Relaxed crystal structures

Ta2S (C2/m), relaxed in r2SCAN:
{"group": "C2/m", "cell": {"a": 13.793, "b": 3.333, "c": 9.088, "beta": 92.31}, "sites": [["Ta", "4i", 0.082, 0, 0.3928], ["Ta", "4i", 0.2138, 0, 0.1203], ["Ta", "4i", 0.2577, 0, 0.6239], ["Ta", "4i", 0.413, 0, 0.3441], ["S", "4i", 0.1469, 0, 0.8606], ["S", "4i", 0.4224, 0, 0.8117]]}

Nb2Te (C2/m), relaxed in r2SCAN:
{"group": "C2/m", "cell": {"a": 14.726, "b": 3.559, "c": 9.594, "beta": 91.92}, "sites": [["Nb", "4i", 0.0863, 0, 0.4179], ["Nb", "4i", 0.2166, 0, 0.1354], ["Nb", "4i", 0.2576, 0, 0.6206], ["Nb", "4i", 0.4097, 0, 0.3603], ["Te", "4i", 0.1373, 0, 0.8635], ["Te", "4i", 0.427, 0, 0.8097]]}

Nb2Se (C2/m), relaxed in r2SCAN:
{"group": "C2/m", "cell": {"a": 14.043, "b": 3.434, "c": 9.351, "beta": 92.42}, "sites": [["Nb", "4i", 0.0849, 0, 0.3978], ["Nb", "4i", 0.2172, 0, 0.1221], ["Nb", "4i", 0.2564, 0, 0.6229], ["Nb", "4i", 0.4141, 0, 0.3546], ["Se", "4i", 0.1401, 0, 0.8595], ["Se", "4i", 0.4235, 0, 0.8147]]}
